Relaxed structures from a DFT study of Mg substituting for Sc at the Σ5 (210)[001] symmetric tilt grain boundary in L12 Al3Sc

They can include metastable forms and reference structures, such as a clean host or a free molecule. Learned potentials proposed many of the starting structures, and made any amorphous part.

A periodic cell (Al81MgSc26), relaxed in r2SCAN:
108
Lattice="12.2598 0 0 0 12.2598 0 0 0 12.2598" pbc="T T T"
Mg 0.001 0.001 0
Sc 4.098 0.001 0
Sc 8.163 0 0
Al 2.042 2.041 0
Al 6.131 2.046 0.001
Al 10.221 2.04 0.001
Sc 0.001 4.098 -0.001
Sc 4.093 4.093 0
Sc 8.169 4.092 0
Al 2.046 6.131 0
Al 6.131 6.13 0
Al 10.215 6.13 0.001
Sc 0.001 8.163 0.001
Sc 4.092 8.169 0
Sc 8.168 8.168 0
Al 2.04 10.22 0
Al 6.13 10.215 0
Al 10.219 10.22 0.001
Al 2.04 0.001 2.039
Al 6.13 0.001 2.045
Al 10.222 -0.001 2.039
Al 0.001 2.04 2.04
Al 4.089 2.04 2.04
Al 8.175 2.04 2.04
Al 2.041 4.087 2.039
Al 6.131 4.086 2.046
Al 10.221 4.086 2.039
Al 0.001 6.13 2.045
Al 4.087 6.131 2.046
Al 8.174 6.13 2.046
Al 2.04 8.174 2.04
Al 6.131 8.175 2.046
Al 10.22 8.175 2.04
Al -0.001 10.221 2.04
Al 4.087 10.221 2.039
Al 8.174 10.221 2.04
Sc 0 0 4.097
Sc 4.092 0.001 4.09
Sc 8.17 0 4.091
Al 2.041 2.04 4.087
Al 6.13 2.046 4.087
Al 10.221 2.04 4.087
Sc 0.001 4.092 4.091
Sc 4.082 4.083 4.082
Sc 8.178 4.082 4.082
Al 2.046 6.13 4.087
Al 6.13 6.13 4.085
Al 10.214 6.13 4.087
Sc 0.001 8.169 4.091
Sc 4.082 8.179 4.082
Sc 8.178 8.178 4.082
Al 2.04 10.221 4.086
Al 6.131 10.214 4.087
Al 10.221 10.22 4.086
Al 2.046 0.001 6.131
Al 6.131 0.001 6.13
Al 10.215 0.001 6.13
Al 0.001 2.046 6.13
Al 4.087 2.047 6.13
Al 8.174 2.046 6.13
Al 2.047 4.087 6.13
Al 6.131 4.085 6.13
Al 10.215 4.086 6.129
Al 0.001 6.13 6.13
Al 4.086 6.131 6.13
Al 8.175 6.13 6.13
Al 2.046 8.175 6.131
Al 6.13 8.175 6.13
Al 10.214 8.175 6.13
Al 0.001 10.215 6.13
Al 4.087 10.215 6.13
Al 8.174 10.214 6.13
Sc 0.001 0.001 8.163
Sc 4.091 0.001 8.169
Sc 8.169 0 8.17
Al 2.04 2.041 8.174
Al 6.13 2.046 8.173
Al 10.221 2.04 8.174
Sc 0.001 4.092 8.169
Sc 4.083 4.083 8.178
Sc 8.179 4.082 8.178
Al 2.047 6.131 8.174
Al 6.131 6.13 8.175
Al 10.215 6.131 8.173
Sc 0 8.169 8.169
Sc 4.083 8.179 8.178
Sc 8.179 8.178 8.178
Al 2.04 10.221 8.174
Al 6.131 10.214 8.173
Al 10.22 10.221 8.173
Al 2.039 0.002 10.221
Al 6.131 0 10.215
Al 10.221 0 10.221
Al 0.002 2.04 10.22
Al 4.087 2.04 10.22
Al 8.174 2.04 10.221
Al 2.041 4.086 10.22
Al 6.13 4.086 10.214
Al 10.221 4.087 10.221
Al 0 6.131 10.215
Al 4.087 6.131 10.214
Al 8.175 6.13 10.214
Al 2.04 8.175 10.221
Al 6.13 8.175 10.214
Al 10.22 8.174 10.22
Al 0.001 10.221 10.22
Al 4.086 10.221 10.22
Al 8.172 10.22 10.22

A periodic cell (Al126MgSc41), relaxed in r2SCAN with the first 24 atoms held:
168
Lattice="12.2598 0 0 0 9.1379 0 0 0 26.415" pbc="T T T"
Al 2.043 1.541 0.216
Al 6.13 1.541 0.216
Al 10.217 1.541 0.216
Sc 0 8.482 0.871
Sc 4.087 8.482 0.871
Sc 8.173 8.482 0.871
Al 2.043 4.019 1.262
Al 6.13 4.019 1.262
Al 10.217 4.019 1.262
Al 0 2.273 1.929
Al 4.087 2.273 1.929
Al 8.173 2.273 1.929
Al 0 6.841 24.487
Al 4.087 6.841 24.487
Al 8.173 6.841 24.487
Al 2.043 8.588 25.153
Al 6.13 8.588 25.153
Al 10.217 8.588 25.153
Sc 0 3.913 25.544
Sc 4.087 3.913 25.544
Sc 8.173 3.913 25.544
Al 2.043 6.11 26.199
Al 6.13 6.11 26.199
Al 10.217 6.11 26.199
Al 2.045 6.92 2.255
Al 6.132 6.92 2.255
Al 10.218 6.92 2.255
Al 2.044 0.458 2.861
Al 6.131 0.458 2.86
Al 10.216 0.458 2.862
Sc 0 5.023 2.977
Sc 4.088 5.024 2.973
Sc 8.173 5.023 2.973
Al 0 7.79 3.829
Al 4.087 7.79 3.829
Al 8.173 7.79 3.829
Al 2.043 3.195 3.882
Al 6.128 3.194 3.881
Al 10.214 3.195 3.883
Sc -0.001 1.38 4.747
Sc 4.086 1.38 4.745
Sc 8.172 1.381 4.745
Al 2.044 5.919 4.812
Al 6.13 5.921 4.814
Al 10.216 5.919 4.812
Al -0.001 4.104 5.707
Al 4.083 4.104 5.706
Al 8.175 4.105 5.706
Al 2.044 8.679 5.651
Al 6.129 8.68 5.653
Al 10.214 8.679 5.651
Al 2.046 2.276 6.601
Al 6.13 2.277 6.6
Al 10.213 2.276 6.601
Sc 0 6.847 6.601
Sc 4.083 6.845 6.606
Sc 8.177 6.845 6.607
Al 0 0.446 7.503
Al 4.084 0.449 7.502
Al 8.177 0.45 7.502
Al 2.042 5.005 7.554
Al 6.13 5.019 7.556
Al 10.218 5.005 7.554
Sc 0 3.165 8.45
Al 2.041 7.77 8.405
Al 6.129 7.776 8.397
Al 10.218 7.771 8.405
Sc 4.094 3.173 8.455
Sc 8.166 3.173 8.456
Al 2.041 1.361 9.317
Al 6.13 1.359 9.319
Al 10.22 1.362 9.317
Al 4.085 5.907 9.382
Al 8.172 5.907 9.382
Al 12.259 5.884 9.404
Sc -0.001 8.671 10.237
Sc 4.075 8.681 10.244
Sc 8.181 8.682 10.242
Al 2.039 4.098 10.338
Al 6.128 4.106 10.343
Al 10.218 4.099 10.337
Al 2.033 6.758 10.972
Al 6.127 6.787 10.952
Al 10.221 6.76 10.971
Al 4.089 2.305 11.278
Al 8.167 2.304 11.278
Al 12.258 2.306 11.276
Al 2.03 0.583 11.944
Al 6.129 0.564 11.935
Al 10.228 0.583 11.944
Sc 4.104 5.221 12.333
Sc 8.154 5.223 12.334
Mg 12.258 5.232 12.413
Al 2.052 3.05 13.001
Al 6.126 3.038 12.996
Al 10.198 3.049 13.001
Al 6.129 7.62 13.419
Al 2.081 7.657 13.436
Al 10.18 7.656 13.437
Sc -0.001 0.696 14.075
Sc 4.101 0.708 14.078
Sc 8.157 0.707 14.078
Al 6.13 5.144 14.473
Al 2.056 5.184 14.455
Al 10.204 5.182 14.457
Al -0.001 6.921 15.122
Al 4.101 6.904 15.141
Al 8.157 6.903 15.14
Al 2.043 2.241 15.465
Al 10.217 2.241 15.465
Al 6.13 2.25 15.472
Al 2.047 8.719 16.079
Al 6.131 8.712 16.075
Al 10.217 8.719 16.078
Sc 4.088 4.146 16.186
Sc 8.172 4.145 16.186
Sc 0.001 4.151 16.16
Al 0 1.376 17.036
Al 4.085 1.374 17.039
Al 8.174 1.374 17.039
Al 2.041 5.967 17.09
Al 6.132 5.969 17.094
Al 10.221 5.966 17.09
Al 2.041 3.24 18.015
Al 6.13 3.245 18.025
Al 10.22 3.24 18.016
Sc 0 7.782 17.961
Sc 4.085 7.78 17.955
Sc 8.175 7.78 17.955
Al 2.043 0.48 18.856
Al 6.13 0.478 18.857
Al 10.217 0.48 18.856
Al -0.001 5.05 18.909
Al 4.084 5.051 18.916
Al 8.174 5.051 18.915
Sc 0 2.308 19.811
Sc 4.085 2.308 19.811
Sc 8.174 2.308 19.811
Al 2.043 6.875 19.812
Al 6.13 6.874 19.811
Al 10.216 6.875 19.812
Al 0 8.7 20.71
Al 4.086 8.7 20.709
Al 8.174 8.7 20.709
Al 2.042 4.135 20.766
Al 6.129 4.134 20.769
Al 10.216 4.134 20.767
Al 2.043 1.374 21.604
Al 6.129 1.373 21.604
Al 10.216 1.374 21.604
Sc -0.001 5.969 21.668
Sc 4.085 5.969 21.671
Sc 8.173 5.969 21.67
Al 2.041 7.781 22.532
Al 6.128 7.78 22.533
Al 10.215 7.781 22.533
Al 0 3.237 22.588
Al 4.086 3.236 22.587
Al 8.173 3.236 22.588
Sc 0 0.465 23.443
Sc 4.086 0.464 23.442
Sc 8.173 0.465 23.442
Al 2.04 5.036 23.553
Al 6.127 5.035 23.553
Al 10.214 5.037 23.554
Al 2.042 2.363 24.161
Al 6.129 2.362 24.16
Al 10.216 2.363 24.162

A periodic cell (Al126MgSc41), relaxed in r2SCAN with the first 24 atoms held:
168
Lattice="12.2598 0 0 0 9.1379 0 0 0 26.415" pbc="T T T"
Al 2.043 1.541 0.216
Al 6.13 1.541 0.216
Al 10.217 1.541 0.216
Sc 0 8.482 0.871
Sc 4.087 8.482 0.871
Sc 8.173 8.482 0.871
Al 2.043 4.019 1.262
Al 6.13 4.019 1.262
Al 10.217 4.019 1.262
Al 0 2.273 1.929
Al 4.087 2.273 1.929
Al 8.173 2.273 1.929
Al 0 6.841 24.487
Al 4.087 6.841 24.487
Al 8.173 6.841 24.487
Al 2.043 8.588 25.153
Al 6.13 8.588 25.153
Al 10.217 8.588 25.153
Sc 0 3.913 25.544
Sc 4.087 3.913 25.544
Sc 8.173 3.913 25.544
Al 2.043 6.11 26.199
Al 6.13 6.11 26.199
Al 10.217 6.11 26.199
Al 2.045 6.925 2.256
Al 6.132 6.925 2.254
Al 10.219 6.925 2.255
Al 2.044 0.463 2.861
Al 6.13 0.463 2.864
Al 10.217 0.461 2.862
Sc 0.001 5.027 2.977
Sc 4.089 5.029 2.972
Sc 8.172 5.028 2.973
Al 0 7.796 3.832
Al 4.086 7.798 3.827
Al 8.173 7.797 3.826
Al 2.043 3.2 3.884
Al 6.128 3.199 3.885
Al 10.214 3.2 3.884
Sc -0.001 1.387 4.748
Sc 4.077 1.385 4.753
Sc 8.181 1.385 4.753
Al 2.046 5.926 4.811
Al 6.13 5.926 4.809
Al 10.213 5.926 4.811
Al 6.129 8.694 5.648
Al 4.084 4.111 5.705
Al 8.172 4.111 5.705
Al 12.258 4.108 5.71
Al 2.039 8.683 5.657
Al 10.219 8.682 5.657
Al 2.039 2.285 6.611
Al 6.129 2.288 6.601
Al 10.22 2.286 6.611
Sc -0.001 6.848 6.597
Sc 4.093 6.854 6.598
Sc 8.166 6.854 6.599
Al 0.001 0.446 7.539
Al 4.084 0.461 7.506
Al 8.175 0.46 7.506
Al 2.042 5.027 7.554
Al 6.13 5.021 7.555
Al 10.217 5.027 7.554
Al 2.042 7.78 8.404
Al 6.128 7.782 8.394
Al 10.216 7.78 8.405
Sc 0 3.192 8.456
Sc 4.081 3.195 8.461
Sc 8.178 3.195 8.461
Al 2.037 1.366 9.327
Al 6.13 1.381 9.319
Al 10.223 1.367 9.329
Al 4.088 5.92 9.375
Al 8.169 5.92 9.377
Al 12.258 5.932 9.383
Sc 4.106 8.687 10.238
Sc 8.15 8.687 10.238
Al 2.03 4.111 10.342
Al 6.127 4.107 10.341
Al 10.225 4.112 10.342
Mg 12.258 8.638 10.335
Al 2.053 6.787 10.949
Al 6.126 6.772 10.953
Al 10.199 6.787 10.951
Al 4.083 2.306 11.277
Al 8.172 2.305 11.276
Al 12.258 2.288 11.265
Al 2.048 0.566 11.933
Al 6.129 0.584 11.944
Al 10.209 0.565 11.934
Sc 4.081 5.198 12.319
Sc 8.175 5.197 12.32
Sc 12.258 5.234 12.338
Al 2.021 3.033 12.996
Al 6.126 3.049 12.998
Al 10.23 3.032 12.997
Al 2.044 7.62 13.425
Al 6.129 7.627 13.41
Al 10.212 7.62 13.426
Sc 4.088 0.701 14.077
Sc 8.17 0.705 14.076
Sc 12.259 0.698 14.074
Al 2.049 5.145 14.463
Al 10.21 5.144 14.464
Al 6.13 5.157 14.457
Al 4.082 6.892 15.121
Al 8.174 6.892 15.121
Al 12.258 6.89 15.123
Al 2.043 2.235 15.465
Al 6.129 2.234 15.467
Al 10.216 2.235 15.465
Al 2.045 8.703 16.066
Al 6.131 8.701 16.06
Al 10.216 8.703 16.067
Sc -0.001 4.134 16.172
Sc 4.089 4.136 16.176
Sc 8.17 4.135 16.177
Al 0 1.365 17.038
Al 4.086 1.365 17.036
Al 8.173 1.364 17.036
Al 2.045 5.959 17.084
Al 6.131 5.957 17.088
Al 10.216 5.958 17.084
Sc -0.001 7.769 17.948
Sc 4.087 7.771 17.947
Sc 8.171 7.771 17.948
Al 2.043 3.232 18.017
Al 6.129 3.232 18.02
Al 10.216 3.232 18.018
Al 2.043 0.47 18.854
Al 6.13 0.471 18.853
Al 10.216 0.469 18.854
Al 4.085 5.044 18.91
Al 8.172 5.044 18.91
Al 12.258 5.043 18.91
Sc -0.001 2.3 19.811
Sc 4.086 2.3 19.81
Sc 8.173 2.3 19.81
Al 2.043 6.867 19.808
Al 6.129 6.869 19.809
Al 10.216 6.867 19.808
Al -0.001 8.693 20.706
Al 4.086 8.693 20.706
Al 8.172 8.693 20.706
Al 2.042 4.129 20.764
Al 6.129 4.128 20.765
Al 10.216 4.129 20.764
Al 2.042 1.368 21.601
Al 6.129 1.366 21.601
Al 10.216 1.367 21.602
Sc -0.001 5.965 21.668
Sc 4.085 5.964 21.668
Sc 8.172 5.964 21.668
Al 2.042 7.776 22.531
Al 6.128 7.777 22.53
Al 10.214 7.776 22.531
Al -0.001 3.232 22.586
Al 4.085 3.232 22.586
Al 8.173 3.232 22.586
Sc -0.001 0.461 23.441
Sc 4.085 0.462 23.442
Sc 8.173 0.462 23.441
Al 2.04 5.034 23.553
Al 6.126 5.034 23.552
Al 10.213 5.034 23.553
Al 2.042 2.36 24.161
Al 6.129 2.359 24.161
Al 10.216 2.359 24.161

A slab (Al126MgSc41), relaxed in r2SCAN with the first 24 atoms held:
168
Lattice="12.2598 0 0 0 9.1379 0 0 0 38.92" pbc="T T F"
Al 0.001 6.84 17.536
Al 4.088 6.84 17.536
Al 8.174 6.84 17.536
Al 2.044 8.568 18.208
Al 6.131 8.568 18.208
Al 10.217 8.568 18.208
Sc 0.001 3.914 18.576
Sc 4.088 3.914 18.576
Sc 8.174 3.914 18.576
Al 2.044 6.105 19.265
Al 6.131 6.105 19.265
Al 10.217 6.105 19.265
Al 2.044 1.536 19.653
Al 6.131 1.536 19.653
Al 10.217 1.536 19.653
Sc 0.001 8.483 20.342
Sc 4.088 8.483 20.342
Sc 8.174 8.483 20.342
Al 2.044 3.999 20.71
Al 6.131 3.999 20.71
Al 10.217 3.999 20.71
Al 0.001 2.271 21.382
Al 4.088 2.271 21.382
Al 8.174 2.271 21.382
Al 2.038 7.721 6.491
Al 6.124 7.721 6.492
Al 10.211 7.721 6.492
Sc 4.082 0.465 7.272
Sc 8.169 0.465 7.272
Sc 12.255 0.466 7.272
Al 2.037 5.135 7.479
Al 6.124 5.135 7.479
Al 10.21 5.135 7.479
Al 4.082 6.812 8.111
Al 8.169 6.812 8.111
Al 12.255 6.812 8.111
Al 2.041 2.311 8.267
Al 6.127 2.311 8.267
Al 10.214 2.311 8.267
Al 2.039 8.659 9.118
Al 6.126 8.659 9.119
Al 10.213 8.659 9.118
Sc 4.083 4.131 9.238
Sc 8.169 4.131 9.238
Sc 12.256 4.131 9.238
Al 4.083 1.379 10.036
Al 8.17 1.379 10.036
Al 12.256 1.379 10.036
Al 2.039 5.967 10.127
Al 6.126 5.967 10.127
Al 10.212 5.967 10.127
Al 2.04 3.2 11.014
Al 6.127 3.2 11.014
Al 10.213 3.2 11.014
Sc 4.083 7.79 11.017
Sc 8.169 7.79 11.017
Sc 12.256 7.79 11.017
Al 2.04 0.478 11.905
Al 6.127 0.478 11.905
Al 10.214 0.478 11.905
Al 4.083 5.047 11.951
Al 8.17 5.047 11.951
Al 12.256 5.047 11.951
Sc 4.084 2.3 12.838
Sc 8.17 2.3 12.838
Sc 12.257 2.3 12.838
Al 2.041 6.867 12.858
Al 6.127 6.867 12.858
Al 10.214 6.867 12.858
Al 2.041 4.129 13.799
Al 6.128 4.129 13.799
Al 10.214 4.129 13.799
Al 4.083 8.696 13.765
Al 8.17 8.696 13.765
Al 12.257 8.696 13.765
Al 2.04 1.37 14.644
Al 6.127 1.371 14.644
Al 10.213 1.371 14.645
Sc 4.084 5.965 14.72
Sc 8.171 5.965 14.72
Sc 12.257 5.965 14.721
Al -0.001 3.232 15.618
Al 4.085 3.232 15.618
Al 8.172 3.233 15.618
Al 2.041 7.781 15.586
Al 6.127 7.781 15.586
Al 10.214 7.781 15.586
Sc 0 0.467 16.507
Sc 4.086 0.467 16.506
Sc 8.173 0.467 16.506
Al 2.042 5.037 16.596
Al 6.129 5.037 16.596
Al 10.215 5.037 16.596
Al 2.043 2.37 17.192
Al 6.13 2.37 17.192
Al 10.216 2.37 17.192
Al 2.044 6.941 21.726
Al 6.13 6.942 21.728
Al 10.216 6.941 21.726
Al 2.044 0.47 22.323
Al 6.129 0.47 22.322
Al 10.214 0.469 22.323
Sc 0 5.038 22.412
Sc 4.089 5.039 22.408
Sc 8.171 5.038 22.408
Al 2.044 3.214 23.33
Al 6.128 3.213 23.331
Al 10.212 3.214 23.33
Al -0.001 7.805 23.296
Al 4.085 7.803 23.303
Al 8.174 7.803 23.303
Sc 4.087 1.398 24.199
Sc 8.169 1.398 24.199
Sc 12.258 1.397 24.199
Al 2.044 5.941 24.271
Al 6.128 5.942 24.278
Al 10.211 5.941 24.271
Al 12.257 4.132 25.148
Al 2.046 8.7 25.118
Al 6.128 8.699 25.129
Al 10.211 8.7 25.119
Al 4.086 4.13 25.15
Al 8.169 4.13 25.15
Al 2.046 2.3 26.058
Al 6.128 2.295 26.059
Al 10.211 2.299 26.058
Sc 4.079 6.867 26.091
Sc 8.178 6.867 26.091
Sc 12.258 6.875 26.066
Al 4.086 0.476 26.972
Al 8.169 0.477 26.972
Al 12.257 0.479 26.957
Al 2.038 5.047 27.018
Al 10.219 5.047 27.018
Al 6.128 5.056 27.02
Sc 4.093 3.221 27.892
Sc 8.161 3.222 27.892
Sc 12.257 3.219 27.872
Al 2.033 7.768 27.907
Al 6.128 7.778 27.92
Al 10.223 7.767 27.906
Al 2.037 1.41 28.788
Al 6.129 1.394 28.795
Al 10.217 1.414 28.793
Al -0.001 5.932 28.898
Al 4.078 5.946 28.891
Al 8.178 5.947 28.889
Sc 4.053 8.712 29.705
Sc 8.204 8.711 29.705
Sc 12.256 8.717 29.652
Al 2.022 4.097 29.815
Al 6.127 4.099 29.809
Al 10.234 4.095 29.814
Al 2.013 6.869 30.636
Al 10.245 6.865 30.636
Al 6.129 6.895 30.665
Al 4.084 2.258 30.796
Al 8.172 2.26 30.787
Al 12.256 2.285 30.772
Al 6.127 0.571 31.43
Al 1.975 0.604 31.456
Al 10.271 0.607 31.466
Sc 4.061 5.048 31.662
Sc 8.196 5.05 31.659
Mg 12.254 5.059 31.881
Al 6.129 3.169 32.425
Al 2.085 3.138 32.468
Al 10.163 3.135 32.472

A slab (Al126MgSc41), relaxed in r2SCAN with the first 24 atoms held:
168
Lattice="12.2598 0 0 0 9.1379 0 0 0 38.92" pbc="T T F"
Al 0.001 6.84 17.536
Al 4.088 6.84 17.536
Al 8.174 6.84 17.536
Al 2.044 8.568 18.208
Al 6.131 8.568 18.208
Al 10.217 8.568 18.208
Sc 0.001 3.914 18.576
Sc 4.088 3.914 18.576
Sc 8.174 3.914 18.576
Al 2.044 6.105 19.265
Al 6.131 6.105 19.265
Al 10.217 6.105 19.265
Al 2.044 1.536 19.653
Al 6.131 1.536 19.653
Al 10.217 1.536 19.653
Sc 0.001 8.483 20.342
Sc 4.088 8.483 20.342
Sc 8.174 8.483 20.342
Al 2.044 3.999 20.71
Al 6.131 3.999 20.71
Al 10.217 3.999 20.71
Al 0.001 2.271 21.382
Al 4.088 2.271 21.382
Al 8.174 2.271 21.382
Al 2.038 7.72 6.491
Al 6.124 7.72 6.491
Al 10.211 7.72 6.491
Sc 4.082 0.464 7.273
Sc 8.169 0.464 7.272
Sc 12.255 0.464 7.272
Al 2.037 5.134 7.479
Al 6.124 5.133 7.479
Al 10.21 5.134 7.479
Al 4.082 6.811 8.111
Al 8.168 6.811 8.111
Al 12.255 6.812 8.111
Al 2.041 2.31 8.267
Al 6.127 2.31 8.267
Al 10.214 2.31 8.267
Al 2.039 8.659 9.119
Al 6.126 8.659 9.119
Al 10.213 8.659 9.119
Sc 4.082 4.13 9.238
Sc 8.169 4.13 9.238
Sc 12.256 4.13 9.238
Al 4.083 1.379 10.037
Al 8.169 1.379 10.037
Al 12.256 1.379 10.037
Al 2.039 5.966 10.127
Al 6.125 5.966 10.127
Al 10.212 5.966 10.127
Al 2.04 3.199 11.014
Al 6.127 3.199 11.014
Al 10.213 3.199 11.014
Sc 4.083 7.789 11.018
Sc 8.169 7.789 11.018
Sc 12.256 7.789 11.018
Al 2.04 0.477 11.905
Al 6.127 0.477 11.906
Al 10.214 0.477 11.905
Al 4.083 5.047 11.952
Al 8.169 5.047 11.952
Al 12.256 5.047 11.951
Sc 4.084 2.3 12.838
Sc 8.17 2.3 12.838
Sc 12.257 2.3 12.838
Al 2.041 6.867 12.858
Al 6.127 6.867 12.858
Al 10.214 6.867 12.858
Al 2.041 4.129 13.799
Al 6.128 4.129 13.799
Al 10.214 4.129 13.798
Al 4.083 8.696 13.765
Al 8.17 8.696 13.765
Al 12.257 8.696 13.765
Al 2.04 1.37 14.644
Al 6.127 1.369 14.644
Al 10.214 1.37 14.644
Sc 4.084 5.965 14.72
Sc 8.171 5.965 14.72
Sc 12.257 5.965 14.72
Al -0.001 3.232 15.618
Al 4.085 3.232 15.619
Al 8.173 3.232 15.619
Al 2.041 7.781 15.586
Al 6.127 7.781 15.586
Al 10.214 7.781 15.586
Sc 0 0.467 16.505
Sc 4.086 0.467 16.506
Sc 8.173 0.467 16.506
Al 2.042 5.037 16.596
Al 6.129 5.037 16.596
Al 10.215 5.037 16.596
Al 2.043 2.369 17.192
Al 6.13 2.369 17.192
Al 10.217 2.369 17.192
Al 2.043 6.942 21.726
Al 6.13 6.942 21.726
Al 10.217 6.942 21.726
Al 2.043 0.47 22.322
Al 6.129 0.47 22.324
Al 10.215 0.47 22.323
Sc -0.001 5.038 22.414
Sc 4.088 5.04 22.406
Sc 8.172 5.04 22.406
Al 2.043 3.213 23.332
Al 6.127 3.213 23.332
Al 10.211 3.213 23.332
Al -0.001 7.804 23.302
Al 4.085 7.804 23.299
Al 8.173 7.804 23.299
Sc 4.077 1.394 24.206
Sc 8.178 1.394 24.207
Sc 12.258 1.4 24.196
Al 2.043 5.944 24.273
Al 6.127 5.938 24.271
Al 10.21 5.944 24.273
Al 4.085 4.129 25.148
Al 8.169 4.129 25.148
Al 2.033 8.697 25.132
Al 6.128 8.7 25.117
Al 10.222 8.698 25.133
Al 12.257 4.127 25.153
Al 2.037 2.295 26.067
Al 6.127 2.301 26.054
Al 10.217 2.294 26.067
Sc 4.09 6.87 26.078
Sc 8.164 6.869 26.078
Sc 12.257 6.862 26.071
Al 4.074 0.482 26.97
Al 8.179 0.48 26.971
Al 12.256 0.467 27.003
Al 6.128 5.046 27.006
Al 2.04 5.055 27.011
Al 10.214 5.056 27.011
Sc 4.082 3.234 27.892
Sc 8.171 3.233 27.892
Sc 12.256 3.234 27.886
Al 2.029 7.777 27.92
Al 6.127 7.763 27.905
Al 10.225 7.776 27.92
Al 2.035 1.395 28.797
Al 6.126 1.406 28.792
Al 10.216 1.393 28.797
Al 8.17 5.949 28.887
Al 4.084 5.95 28.885
Al 12.256 5.973 28.894
Sc 4.1 8.7 29.681
Sc 8.151 8.698 29.683
Al 2.032 4.081 29.791
Al 6.126 4.09 29.796
Al 10.22 4.08 29.792
Mg 12.255 8.675 29.812
Al 2.057 6.878 30.65
Al 6.127 6.857 30.659
Al 10.2 6.876 30.654
Al 4.086 2.244 30.784
Al 8.165 2.243 30.784
Al 12.257 2.232 30.769
Al 6.123 0.569 31.45
Al 2.077 0.538 31.464
Al 10.172 0.536 31.463
Sc 4.058 4.998 31.642
Sc 8.193 4.997 31.641
Sc 12.255 5.024 31.647
Al 2 3.104 32.432
Al 6.125 3.146 32.426
Al 10.249 3.104 32.431
